Relaxed structures: Pm-3m ScAl3(100) on Fm-3m HfN(100)

5 cells of ScAl3(100) on 8 of HfN(100), with [02-1] along [001]; the film is strained by −1.0% and −1.0% in the plane and +0.9% along its normal. The learned potential PET-MAD placed the film on the substrate, for up to three pairs of terminations. DFT then relaxed up to 6 Å on each side of the interface, with the rest of the substrate held and the rest of the film rigid, and the same atoms of each slab alone.

The strained slab of Pm-3m ScAl3(100) alone (45 Al and 15 Sc atoms), relaxed in r2SCAN+rVV10:
60
Lattice="6.3839 6.3839 0 -6.3839 6.3839 0 0 0 24" pbc="T T F"
Al 1.597 1.599 6.817
Al -2.233 2.876 6.817
Al 0.32 4.152 6.817
Al -3.51 5.429 6.817
Al 2.874 5.429 6.817
Al -0.957 6.706 6.817
Al 5.427 6.706 6.817
Al 1.597 7.983 6.817
Al -2.234 9.259 6.817
Al 0.32 10.537 6.817
Al 2.235 3.514 8.886
Al -1.595 4.79 8.886
Al -5.426 6.067 8.886
Al 3.512 7.344 8.886
Al -0.318 8.621 8.886
Sc -0.318 2.237 8.967
Sc 4.789 4.79 8.967
Sc 0.958 6.067 8.967
Sc -2.872 7.344 8.967
Sc 2.235 9.898 8.967
Al 1.597 1.599 10.993
Al -2.233 2.875 10.993
Al 0.32 4.152 10.993
Al -3.51 5.429 10.993
Al 2.874 5.429 10.993
Al -0.956 6.706 10.993
Al 5.428 6.705 10.993
Al 1.597 7.982 10.993
Al -2.233 9.259 10.993
Al 0.32 10.536 10.993
Sc -0.318 2.236 13.045
Al 2.237 3.514 13.045
Al -1.593 4.791 13.045
Sc 4.789 4.79 13.045
Al -5.423 6.067 13.045
Sc 0.959 6.067 13.045
Sc -2.871 7.343 13.045
Al 3.514 7.344 13.045
Al -0.316 8.621 13.045
Sc 2.236 9.897 13.045
Al 1.6 1.603 15.124
Al -2.23 2.88 15.124
Al 0.322 4.154 15.124
Al -3.509 5.431 15.124
Al 2.877 5.433 15.124
Al -0.953 6.71 15.124
Al 5.429 6.708 15.124
Al 1.598 7.985 15.124
Al -2.232 9.262 15.124
Al 0.324 10.54 15.124
Sc -0.319 2.238 17.146
Sc 4.789 4.792 17.146
Sc 0.958 6.068 17.146
Sc -2.872 7.345 17.146
Sc 2.235 9.899 17.146
Al 2.237 3.517 17.167
Al -1.593 4.794 17.167
Al -5.423 6.071 17.167
Al 3.514 7.348 17.167
Al -0.316 8.624 17.167

The interface (45 Al, 48 Hf, 48 N and 15 Sc atoms), relaxed in r2SCAN+rVV10:
156
Lattice="6.3839 6.3839 0 -6.3839 6.3839 0 0 0 38.4" pbc="T T F"
N -3.185 3.192 6.979
N 0.007 3.192 6.979
N -6.377 6.384 6.979
N -3.185 6.384 6.979
N 0.007 6.384 6.979
N 3.198 6.384 6.979
N -3.185 9.576 6.979
N 0.007 9.576 6.979
Hf -1.591 1.596 7.18
Hf -4.783 4.788 7.18
Hf -1.591 4.788 7.18
Hf 1.601 4.788 7.18
Hf -4.783 7.98 7.18
Hf -1.591 7.98 7.18
Hf 1.601 7.98 7.18
Hf -1.591 11.172 7.18
N -1.592 1.595 9.318
Hf -3.19 3.191 9.34
Hf 0.002 3.191 9.34
N -4.784 4.787 9.318
N -1.592 4.787 9.318
N 1.6 4.787 9.318
Hf -6.382 6.383 9.34
Hf -3.19 6.383 9.34
Hf 0.002 6.383 9.34
Hf 3.194 6.383 9.34
N -4.784 7.979 9.318
N -1.592 7.979 9.318
N 1.6 7.979 9.318
Hf -3.19 9.575 9.34
Hf 0.002 9.575 9.34
N -1.592 11.171 9.318
N 0 0 11.591
Hf -1.596 1.596 11.591
Hf 1.596 1.596 11.591
N -3.192 3.192 11.591
N 0 3.192 11.591
N 3.192 3.192 11.591
Hf -4.788 4.788 11.591
Hf -1.596 4.788 11.591
Hf 1.596 4.788 11.591
Hf 4.788 4.788 11.591
N -3.192 6.384 11.591
N 0 6.384 11.591
N 3.192 6.384 11.591
Hf -1.596 7.98 11.591
Hf 1.596 7.98 11.591
N 0 9.576 11.591
N 1.594 1.597 13.835
N -4.787 4.791 13.794
N -1.598 4.79 13.78
N 1.59 4.787 13.795
N 4.785 4.788 13.78
N -1.6 7.984 13.796
N 1.593 7.981 13.802
N 4.788 7.978 13.793
Hf 0.002 0.006 13.872
Hf -3.193 3.199 13.857
Hf 0.003 3.189 13.871
Hf 3.185 3.187 13.87
Hf -3.2 6.389 13.871
Hf -0.004 6.379 13.859
Hf 3.195 6.383 13.858
Hf -0.008 9.578 13.858
Hf -1.581 1.624 16.081
Hf -1.6 4.789 16.069
Hf 1.617 4.769 16.084
Hf 4.783 4.79 16.069
Hf -1.624 7.956 16.084
Hf 1.592 7.981 16.068
Hf 1.565 11.197 16.08
N -0.007 0.018 16.215
Hf 1.591 1.6 16.152
N 0.01 3.196 16.215
N -3.212 6.384 16.214
N 0.007 6.38 16.168
N 3.193 6.398 16.169
N -3.195 9.563 16.215
N -0.011 9.565 16.165
N 3.174 9.585 16.166
N -1.603 4.79 18.229
N 4.783 4.79 18.229
N 1.589 7.984 18.21
N -1.612 1.664 18.308
N 1.656 4.801 18.316
N -1.594 7.915 18.318
N 1.524 11.166 18.31
Hf 0.057 6.323 18.382
Hf 3.25 6.451 18.385
Hf -0.07 9.516 18.375
Hf 3.122 9.643 18.377
N 1.588 1.601 18.478
Hf -0.027 3.221 18.504
Hf 3.212 3.212 18.511
Hf -3.184 6.361 18.506
Hf 6.353 6.37 18.499
Al 1.578 7.994 20.332
Sc 1.565 1.609 21.021
Sc -2.261 2.652 21.187
Sc 2.587 5.429 21.17
Sc -1.003 6.979 21.158
Sc 0.527 10.556 21.177
Al 0.098 4.187 21.308
Al -3.363 5.424 21.312
Al 5.366 6.537 21.303
Al -2.256 9.459 21.318
Al -0.346 2.193 23.241
Al 2.136 3.519 23.241
Al -5.409 6.093 23.239
Al -2.92 7.415 23.239
Al -1.632 4.807 23.268
Al 4.749 4.809 23.268
Al 0.862 6.11 23.26
Al 3.444 7.302 23.262
Al -0.334 8.691 23.264
Al 2.251 9.888 23.266
Sc 1.557 1.614 25.34
Sc -2.27 2.867 25.335
Al 0.266 4.17 25.311
Al -3.537 5.443 25.311
Sc 2.81 5.441 25.336
Sc -1.001 6.744 25.337
Al 5.385 6.708 25.312
Al -2.272 9.288 25.31
Sc 0.303 10.556 25.336
Al 1.556 7.998 25.354
Al -0.358 2.252 27.385
Al 2.194 3.529 27.386
Al -1.637 4.806 27.386
Al 4.749 4.806 27.385
Al -5.467 6.083 27.386
Al 0.919 6.082 27.385
Al -2.911 7.359 27.385
Al 3.471 7.36 27.386
Al -0.36 8.637 27.386
Al 2.196 9.913 27.385
Sc 1.554 1.614 29.423
Sc -2.276 2.89 29.423
Sc 2.831 5.444 29.423
Sc -0.999 6.721 29.423
Sc 0.277 10.551 29.423
Al 0.279 4.168 29.486
Al -3.552 5.445 29.486
Al 5.386 6.722 29.486
Al 1.556 7.998 29.486
Al -2.275 9.275 29.486
Al -0.362 2.254 31.544
Al 2.194 3.529 31.543
Al -1.637 4.806 31.543
Al 4.746 4.808 31.544
Al -5.467 6.083 31.543
Al 0.915 6.085 31.544
Al -2.915 7.362 31.544
Al 3.47 7.36 31.543
Al -0.36 8.636 31.543
Al 2.192 9.915 31.544

The strained slab of Pm-3m ScAl3(100) alone (45 Al and 15 Sc atoms), relaxed in r2SCAN+rVV10:
60
Lattice="6.3839 6.3839 0 -6.3839 6.3839 0 0 0 24" pbc="T T F"
Sc 1.543 1.62 6.791
Sc -2.288 2.897 6.791
Sc 2.82 5.45 6.791
Sc -1.011 6.727 6.791
Sc 0.266 10.557 6.791
Al 0.266 4.174 6.9
Al -3.564 5.45 6.9
Al 5.373 6.727 6.9
Al 1.543 8.004 6.9
Al -2.287 9.281 6.9
Al -0.372 2.258 8.863
Al 2.181 3.535 8.863
Al -1.649 4.812 8.863
Al 4.735 4.812 8.863
Al -5.48 6.089 8.863
Al 0.904 6.089 8.863
Al -2.926 7.365 8.863
Al 3.458 7.365 8.863
Al -0.373 8.642 8.863
Al 2.181 9.919 8.863
Sc 1.543 1.619 10.952
Sc -2.288 2.896 10.952
Al 0.266 4.173 10.957
Al -3.564 5.45 10.957
Sc 2.82 5.45 10.952
Sc -1.011 6.727 10.952
Al 5.373 6.727 10.957
Al 1.543 8.003 10.957
Al -2.288 9.28 10.957
Sc 0.266 10.557 10.952
Al -0.371 2.257 13.007
Al 2.18 3.535 13.008
Al -1.65 4.812 13.008
Al 4.736 4.811 13.007
Al -5.48 6.088 13.008
Al 0.905 6.088 13.007
Al -2.925 7.365 13.007
Al 3.457 7.365 13.008
Al -0.373 8.642 13.008
Al 2.182 9.918 13.007
Sc 1.541 1.619 15.045
Sc -2.29 2.896 15.045
Sc 2.817 5.449 15.045
Sc -1.013 6.726 15.045
Sc 0.264 10.557 15.045
Al 0.265 4.174 15.108
Al -3.565 5.45 15.108
Al 5.372 6.727 15.108
Al 1.542 8.004 15.108
Al -2.288 9.281 15.108
Al -0.375 2.26 17.166
Al 2.18 3.535 17.165
Al -1.65 4.811 17.165
Al 4.732 4.814 17.166
Al -5.481 6.088 17.165
Al 0.902 6.09 17.166
Al -2.929 7.367 17.166
Al 3.457 7.365 17.165
Al -0.374 8.642 17.165
Al 2.179 9.921 17.166
